Relaxed crystal structures

VRu4Ge3 (Im-3m), relaxed in r2SCAN:
{"group": "Im-3m", "cell": {"a": 5.994}, "sites": [["Ru", "8c", 0.25, 0.25, 0.25], ["V", "2a", 0, 0, 0], ["Ge", "6b", 0, 0.5, 0.5]]}

TiRu4Si3 (Im-3m), relaxed in r2SCAN:
{"group": "Im-3m", "cell": {"a": 5.884}, "sites": [["Ru", "8c", 0.25, 0.25, 0.25], ["Ti", "2a", 0, 0, 0], ["Si", "6b", 0, 0.5, 0.5]]}

TiRu3Ge2 (P-3m1), relaxed in r2SCAN:
{"group": "P-3m1", "cell": {"a": 4.249, "c": 5.266}, "sites": [["Ti", "1a", 0, 0, 0], ["Ge", "2d", "1/3", "2/3", 0.6837], ["Ru", "1b", 0, 0, 0.5], ["Ru", "2d", "1/3", "2/3", 0.1719]]}

TiRu3Ge2 (P-3m1), relaxed in revTPSS:
{"group": "P-3m1", "cell": {"a": 4.237, "c": 5.24}, "sites": [["Ti", "1a", 0, 0, 0], ["Ge", "2d", "1/3", "2/3", 0.6822], ["Ru", "1b", 0, 0, 0.5], ["Ru", "2d", "1/3", "2/3", 0.1726]]}

TiRu4AlGe2 (I4/mmm), relaxed in r2SCAN:
{"group": "I4/mmm", "cell": {"a": 5.989, "c": 6.041}, "sites": [["Ti", "2a", 0, 0, 0], ["Al", "2b", 0, 0, 0.5], ["Ge", "4c", 0, 0.5, 0], ["Ru", "8f", 0.25, 0.25, 0.25]]}

Ti2Ru8AlSi5 (P4/mmm), relaxed in r2SCAN:
{"group": "P4/mmm", "cell": {"a": 5.894, "c": 5.917}, "sites": [["Ti", "1a", 0, 0, 0], ["Ti", "1d", 0.5, 0.5, 0.5], ["Al", "1b", 0, 0, 0.5], ["Si", "1c", 0.5, 0.5, 0], ["Si", "2f", 0, 0.5, 0], ["Si", "2e", 0, 0.5, 0.5], ["Ru", "8r", 0.2526, 0.2526, 0.2465]]}

TiRu8Si7 (Pm-3m), relaxed in revTPSS:
{"group": "Pm-3m", "cell": {"a": 5.851}, "sites": [["Ti", "1a", 0, 0, 0], ["Si", "1b", 0.5, 0.5, 0.5], ["Si", "3c", 0, 0.5, 0.5], ["Si", "3d", 0.5, 0, 0], ["Ru", "8g", 0.2534, 0.2534, 0.2534]]}

TiRu8Ge3Si4 (Pm-3m), relaxed in revTPSS:
{"group": "Pm-3m", "cell": {"a": 5.915}, "sites": [["Ti", "1a", 0, 0, 0], ["Si", "1b", 0.5, 0.5, 0.5], ["Si", "3c", 0, 0.5, 0.5], ["Ge", "3d", 0.5, 0, 0], ["Ru", "8g", 0.2553, 0.2553, 0.2553]]}

ScRu8Si7 (Pm-3m), relaxed in revTPSS:
{"group": "Pm-3m", "cell": {"a": 5.868}, "sites": [["Sc", "1a", 0, 0, 0], ["Si", "1b", 0.5, 0.5, 0.5], ["Si", "3c", 0, 0.5, 0.5], ["Si", "3d", 0.5, 0, 0], ["Ru", "8g", 0.2566, 0.2566, 0.2566]]}

HfRu8Si7 (Pm-3m), relaxed in revTPSS:
{"group": "Pm-3m", "cell": {"a": 5.9}, "sites": [["Hf", "1a", 0, 0, 0], ["Si", "1b", 0.5, 0.5, 0.5], ["Si", "3c", 0, 0.5, 0.5], ["Si", "3d", 0.5, 0, 0], ["Ru", "8g", 0.2566, 0.2566, 0.2566]]}

HfRu8Si7 (Pm-3m), relaxed in r2SCAN:
{"group": "Pm-3m", "cell": {"a": 5.909}, "sites": [["Hf", "1a", 0, 0, 0], ["Si", "1b", 0.5, 0.5, 0.5], ["Si", "3c", 0, 0.5, 0.5], ["Si", "3d", 0.5, 0, 0], ["Ru", "8g", 0.2568, 0.2568, 0.2568]]}

HfRu8Si7 (R-3m), relaxed in r2SCAN:
{"group": "R-3m", "cell": {"a": 4.185, "c": 40.849}, "sites": [["Hf", "3a", 0, 0, 0], ["Ru", "6c", 0, 0, 0.0664], ["Si", "6c", 0, 0, 0.1263], ["Ru", "6c", 0, 0, 0.187], ["Si", "6c", 0, 0, 0.2478], ["Ru", "6c", 0, 0, 0.3085], ["Si", "6c", 0, 0, 0.3772], ["Ru", "6c", 0, 0, 0.4391], ["Si", "3b", 0, 0, 0.5]]}

HfRu8Si7 (R3), relaxed in r2SCAN:
{"group": "R3", "cell": {"a": 6.696, "c": 16.75}, "sites": [["Hf", "3a", 0, 0, 0.2062], ["Si", "3a", 0, 0, 0.7109], ["Ru", "3a", 0, 0, 0.054], ["Ru", "3a", 0, 0, 0.5662], ["Ru", "9b", 0.252, 0.9874, 0.3203], ["Ru", "9b", 0.2456, 0.9961, 0.8178], ["Si", "9b", 0.4369, 0.3792, 0.2687], ["Si", "9b", 0.4429, 0.3859, 0.7678]]}

HfRu8Si7 (P4/mmm), relaxed in r2SCAN:
{"group": "P4/mmm", "cell": {"a": 4.157, "c": 11.939}, "sites": [["Hf", "1a", 0, 0, 0], ["Si", "1c", 0.5, 0.5, 0], ["Ru", "4i", 0, 0.5, 0.1387], ["Si", "2g", 0, 0, 0.2565], ["Si", "2h", 0.5, 0.5, 0.2554], ["Ru", "4i", 0, 0.5, 0.3788], ["Si", "1b", 0, 0, 0.5], ["Si", "1d", 0.5, 0.5, 0.5]]}
